Relaxed structures: Fm-3m MgO(100) on Pnnm FeAs2(101)

4 cells of MgO(100) on 1 of FeAs2(101), with [01-1] along [010]; the film is strained by +0.9% and +0.6% in the plane and −0.2% along its normal. The learned potential PET-MAD placed the film on the substrate, for up to three pairs of terminations. DFT then relaxed up to 6 Å on each side of the interface, with the rest of the substrate held and the rest of the film rigid, and the same atoms of each slab alone.

The interface (36 As, 18 Fe, 36 Mg and 36 O atoms), relaxed in r2SCAN+rVV10:
126
Lattice="5.9521 0 0 0 5.9724 0 0 0 53.76" pbc="T T F"
As 0.867 1.219 6.901
As 2.109 4.206 6.895
Fe 2.918 2.101 7.326
Fe 0.061 5.087 7.324
As 5.118 2.955 7.472
As 3.812 5.944 7.472
As 2.159 2.828 9.339
As 0.819 5.809 9.339
Fe 2.988 0.652 9.772
Fe 5.941 3.637 9.774
As 5.124 1.507 10.177
As 3.806 4.496 10.178
As 2.158 1.445 11.814
As 0.818 4.431 11.814
Fe 0 2.266 12.263
Fe 2.976 5.252 12.263
As 5.134 0.1 12.711
As 3.794 3.087 12.711
As 2.158 0.072 14.327
As 0.818 3.058 14.327
Fe 0 0.893 14.776
Fe 2.976 3.879 14.776
As 3.794 1.714 15.224
As 5.134 4.7 15.224
As 0.818 1.685 16.84
As 2.158 4.671 16.84
Fe 2.976 2.506 17.289
Fe 0 5.492 17.289
As 3.794 0.341 17.737
As 5.134 3.327 17.737
As 0.818 0.312 19.353
As 2.158 3.298 19.353
Fe 2.976 1.133 19.802
Fe 0 4.119 19.802
As 5.134 1.954 20.25
As 3.794 4.94 20.25
As 2.158 1.925 21.866
As 0.818 4.911 21.866
Fe 0 2.746 22.314
Fe 2.976 5.732 22.314
As 5.134 0.581 22.763
As 3.794 3.567 22.763
As 2.151 0.528 24.381
As 0.825 3.514 24.381
Fe 0.014 1.369 24.837
Fe 2.961 4.356 24.836
As 3.794 2.181 25.24
As 5.134 5.165 25.238
As 0.856 2.074 27
As 2.118 5.063 26.998
Fe 3.045 2.939 27.295
Fe 5.881 5.923 27.291
As 3.792 0.792 27.598
As 5.136 3.778 27.603
O 0.002 0.306 30.148
Mg 1.472 1.794 30.128
O 2.939 3.292 30.142
Mg 1.468 4.783 30.128
O 2.966 0.305 30.164
Mg 4.452 1.818 30.175
O 5.926 3.292 30.16
Mg 4.439 4.805 30.175
Mg 2.949 3.294 32.25
Mg 2.955 0.31 32.258
Mg 5.943 0.308 32.251
O 1.469 1.802 32.251
O 4.447 1.803 32.253
Mg 5.937 3.296 32.258
O 1.471 4.786 32.251
O 4.445 4.788 32.253
O 2.958 0.308 34.346
O 5.934 0.308 34.345
Mg 1.47 1.801 34.346
Mg 4.446 1.801 34.345
O 2.958 3.294 34.345
O 5.934 3.295 34.346
Mg 1.47 4.787 34.346
Mg 4.446 4.787 34.345
Mg 2.958 0.307 36.436
Mg 5.934 0.307 36.436
O 1.47 1.801 36.436
O 4.446 1.801 36.436
Mg 2.958 3.294 36.436
Mg 5.934 3.294 36.436
O 1.47 4.787 36.436
O 4.446 4.787 36.436
O 2.958 0.307 38.525
O 5.934 0.307 38.525
Mg 1.47 1.801 38.525
Mg 4.446 1.801 38.525
O 2.958 3.294 38.525
O 5.934 3.294 38.525
Mg 1.47 4.787 38.525
Mg 4.446 4.787 38.525
Mg 2.958 0.307 40.614
Mg 5.934 0.307 40.614
O 1.47 1.801 40.614
O 4.446 1.801 40.614
Mg 2.958 3.294 40.614
Mg 5.934 3.294 40.614
O 1.47 4.787 40.614
O 4.446 4.787 40.614
O 2.956 0.307 42.688
O 5.932 0.307 42.688
Mg 1.467 1.8 42.705
Mg 4.444 1.8 42.705
O 2.956 3.293 42.688
O 5.932 3.293 42.688
Mg 1.467 4.786 42.705
Mg 4.444 4.786 42.705
Mg 2.955 0.307 44.792
Mg 5.931 0.307 44.792
O 1.467 1.8 44.774
O 4.443 1.8 44.774
Mg 2.955 3.294 44.792
Mg 5.931 3.294 44.792
O 1.467 4.786 44.774
O 4.443 4.786 44.774
O 2.956 0.307 46.89
O 5.932 0.307 46.89
Mg 1.467 1.8 46.872
Mg 4.443 1.8 46.872
O 2.956 3.293 46.89
O 5.932 3.293 46.89
Mg 1.467 4.787 46.872
Mg 4.443 4.787 46.872

The strained slab of Fm-3m MgO(100) alone (36 Mg and 36 O atoms), relaxed in r2SCAN+rVV10:
72
Lattice="5.9521 0 0 0 5.9724 0 0 0 30.24" pbc="T T F"
O 2.957 0.301 6.732
O 5.933 0.301 6.732
O 2.957 3.288 6.732
O 5.933 3.288 6.732
Mg 1.469 1.795 6.773
Mg 4.445 1.795 6.773
Mg 1.469 4.781 6.773
Mg 4.445 4.781 6.773
Mg 2.957 0.301 8.843
Mg 5.933 0.301 8.843
Mg 2.957 3.288 8.843
Mg 5.933 3.288 8.843
O 1.469 1.795 8.851
O 4.445 1.795 8.851
O 1.469 4.781 8.851
O 4.445 4.781 8.851
O 2.957 0.302 10.939
O 5.933 0.302 10.939
Mg 1.469 1.795 10.94
Mg 4.445 1.795 10.94
O 2.957 3.288 10.939
O 5.933 3.288 10.939
Mg 1.469 4.781 10.94
Mg 4.445 4.781 10.94
Mg 2.957 0.302 13.031
Mg 5.933 0.302 13.031
O 1.469 1.795 13.031
O 4.445 1.795 13.031
Mg 2.957 3.288 13.031
Mg 5.933 3.288 13.031
O 1.469 4.781 13.031
O 4.445 4.781 13.031
O 2.957 0.302 15.12
O 5.933 0.302 15.12
Mg 1.469 1.795 15.12
Mg 4.445 1.795 15.12
O 2.957 3.288 15.12
O 5.933 3.288 15.12
Mg 1.469 4.781 15.12
Mg 4.445 4.781 15.12
Mg 2.957 0.302 17.209
Mg 5.933 0.302 17.209
O 1.469 1.795 17.209
O 4.445 1.795 17.209
Mg 2.957 3.288 17.209
Mg 5.933 3.288 17.209
O 1.469 4.781 17.209
O 4.445 4.781 17.209
O 2.955 0.301 19.283
O 5.931 0.301 19.283
Mg 1.467 1.794 19.3
Mg 4.443 1.794 19.3
O 2.955 3.287 19.283
O 5.931 3.287 19.283
Mg 1.467 4.781 19.3
Mg 4.443 4.781 19.3
Mg 2.955 0.302 21.388
Mg 5.931 0.302 21.388
O 1.466 1.794 21.369
O 4.442 1.794 21.369
Mg 2.955 3.288 21.388
Mg 5.931 3.288 21.388
O 1.466 4.78 21.369
O 4.442 4.78 21.369
O 2.955 0.301 23.486
O 5.931 0.301 23.486
Mg 1.467 1.794 23.467
Mg 4.443 1.794 23.467
O 2.955 3.288 23.486
O 5.931 3.288 23.486
Mg 1.467 4.781 23.467
Mg 4.443 4.781 23.467
